Relaxed structures: P4/mmm CoPt(100) on Fm-3m Cu(100)

4 cells of CoPt(100) on 6 of Cu(100), with [001] along [001]; the film is strained by +0.2% and −3.8% in the plane and +2.0% along its normal. The learned potential PET-MAD placed the film on the substrate, for up to three pairs of terminations. DFT then relaxed up to 6 Å on each side of the interface, with the rest of the substrate held and the rest of the film rigid, and the same atoms of each slab alone.

The strained slab of P4/mmm CoPt(100) alone (20 Co and 20 Pt atoms), relaxed in r2SCAN+rVV10:
40
Lattice="2.5239 2.5239 0 -7.5718 7.5718 0 0 0 25.6" pbc="T T F"
Pt 1.304 3.741 6.743
Pt -0.589 5.634 6.743
Pt -2.481 7.527 6.743
Pt -4.374 9.42 6.743
Co 0.989 1.532 8.036
Co -0.904 3.425 8.036
Co -2.797 5.318 8.036
Co -4.69 7.211 8.036
Pt 1.304 3.741 9.432
Pt -0.589 5.634 9.432
Pt -2.482 7.527 9.432
Pt -4.375 9.42 9.432
Co 0.988 1.533 10.805
Co -0.905 3.426 10.805
Co -2.798 5.319 10.805
Co -4.69 7.212 10.805
Pt 1.303 3.742 12.119
Pt -0.59 5.635 12.119
Pt -2.483 7.528 12.119
Pt -4.376 9.421 12.119
Co 0.988 1.534 13.481
Co -0.905 3.427 13.481
Co -2.798 5.319 13.481
Co -4.691 7.212 13.481
Pt 1.303 3.742 14.844
Pt -0.59 5.635 14.844
Pt -2.483 7.528 14.844
Pt -4.376 9.421 14.844
Co 0.988 1.534 16.207
Co -0.905 3.427 16.207
Co -2.798 5.319 16.207
Co -4.691 7.212 16.207
Pt 1.303 3.742 17.569
Pt -0.59 5.635 17.569
Pt -2.483 7.528 17.569
Pt -4.376 9.421 17.569
Co 0.988 1.534 18.932
Co -0.905 3.427 18.932
Co -2.798 5.319 18.932
Co -4.691 7.212 18.932

The interface (20 Co, 42 Cu and 20 Pt atoms), relaxed in r2SCAN+rVV10:
82
Lattice="2.5239 2.5239 0 -7.5718 7.5718 0 0 0 38.4" pbc="T T F"
Cu 0 2.523 6.871
Cu 2.524 2.523 6.871
Cu -2.524 5.047 6.871
Cu 0 5.047 6.871
Cu -5.048 7.57 6.871
Cu -2.524 7.571 6.871
Cu 1.261 1.261 8.589
Cu -1.263 3.784 8.589
Cu 1.261 3.784 8.589
Cu -3.787 6.308 8.589
Cu -1.263 6.308 8.589
Cu -3.787 8.832 8.589
Cu 0.001 0.001 10.367
Cu -2.523 2.525 10.367
Cu 0.001 2.525 10.367
Cu -5.047 5.049 10.367
Cu -2.523 5.049 10.367
Cu -5.047 7.573 10.367
Cu -1.262 1.262 12.121
Cu 1.262 1.262 12.121
Cu -3.786 3.786 12.121
Cu -1.262 3.786 12.121
Cu -6.31 6.31 12.121
Cu -3.786 6.31 12.121
Cu -2.524 2.525 13.885
Cu 0.001 2.524 13.892
Cu -5.047 5.048 13.873
Cu -2.518 5.043 13.88
Cu -7.57 7.571 13.885
Cu -5.052 7.577 13.88
Cu -1.26 1.262 15.629
Cu -3.784 6.31 15.617
Cu -3.778 3.78 15.653
Cu -1.281 3.807 15.684
Cu -6.315 6.317 15.652
Cu -6.288 8.814 15.685
Cu 0.002 2.525 17.221
Cu -2.564 5.091 17.312
Cu -5.002 7.529 17.309
Cu -5.045 5.049 17.517
Cu -0.055 0.06 17.758
Cu -2.461 2.465 17.752
Co -3.777 6.307 19.257
Co -1.824 4.355 19.355
Co -5.725 8.256 19.359
Co 0.013 2.519 19.482
Pt -0.303 0.311 20.643
Pt -2.198 2.206 20.642
Pt -4.094 4.101 20.556
Pt -5.979 5.986 20.559
Co -3.774 6.305 21.945
Co 0.011 2.52 22.043
Co -1.895 4.427 21.999
Co -5.653 8.185 22
Pt -0.301 0.309 23.342
Pt -2.199 2.207 23.341
Pt -4.093 4.1 23.311
Pt -5.979 5.987 23.313
Co 0.012 2.52 24.682
Co -1.881 4.413 24.682
Co -3.774 6.306 24.682
Co -5.667 8.199 24.682
Pt -0.304 0.311 26.045
Pt -2.196 2.204 26.045
Pt -4.089 4.097 26.045
Pt -5.982 5.99 26.045
Co 0.012 2.52 27.407
Co -1.881 4.413 27.407
Co -3.774 6.306 27.407
Co -5.667 8.199 27.407
Pt -0.304 0.311 28.77
Pt -2.196 2.204 28.77
Pt -4.089 4.097 28.77
Pt -5.982 5.99 28.77
Co 0.012 2.52 30.133
Co -1.881 4.413 30.133
Co -3.774 6.306 30.133
Co -5.667 8.199 30.133
Pt -0.304 0.311 31.495
Pt -2.196 2.204 31.495
Pt -4.089 4.097 31.495
Pt -5.982 5.99 31.495

The strained slab of P4/mmm CoPt(100) alone (20 Co and 20 Pt atoms), relaxed in r2SCAN+rVV10:
40
Lattice="2.5239 2.5239 0 -7.5718 7.5718 0 0 0 25.6" pbc="T T F"
Co 0.002 2.528 6.858
Co -1.891 4.421 6.858
Co -3.784 6.314 6.858
Co -5.677 8.207 6.858
Pt -0.299 0.305 8.012
Pt -2.192 2.198 8.012
Pt -4.085 4.091 8.012
Pt -5.977 5.984 8.012
Co 0.017 2.513 9.449
Co -1.876 4.406 9.449
Co -3.769 6.299 9.449
Co -5.662 8.192 9.449
Pt -0.3 0.307 10.772
Pt -2.193 2.2 10.772
Pt -4.086 4.093 10.772
Pt -5.979 5.985 10.772
Co 0.011 2.519 12.119
Co -1.882 4.412 12.119
Co -3.775 6.305 12.119
Co -5.668 8.198 12.119
Pt -0.304 0.31 13.481
Pt -2.197 2.203 13.481
Pt -4.09 4.096 13.481
Pt -5.983 5.989 13.481
Co 0.011 2.519 14.844
Co -1.882 4.412 14.844
Co -3.775 6.305 14.844
Co -5.668 8.198 14.844
Pt -0.304 0.31 16.207
Pt -2.197 2.203 16.207
Pt -4.09 4.096 16.207
Pt -5.983 5.989 16.207
Co 0.011 2.519 17.569
Co -1.882 4.412 17.569
Co -3.775 6.305 17.569
Co -5.668 8.198 17.569
Pt -0.304 0.31 18.932
Pt -2.197 2.203 18.932
Pt -4.09 4.096 18.932
Pt -5.983 5.989 18.932
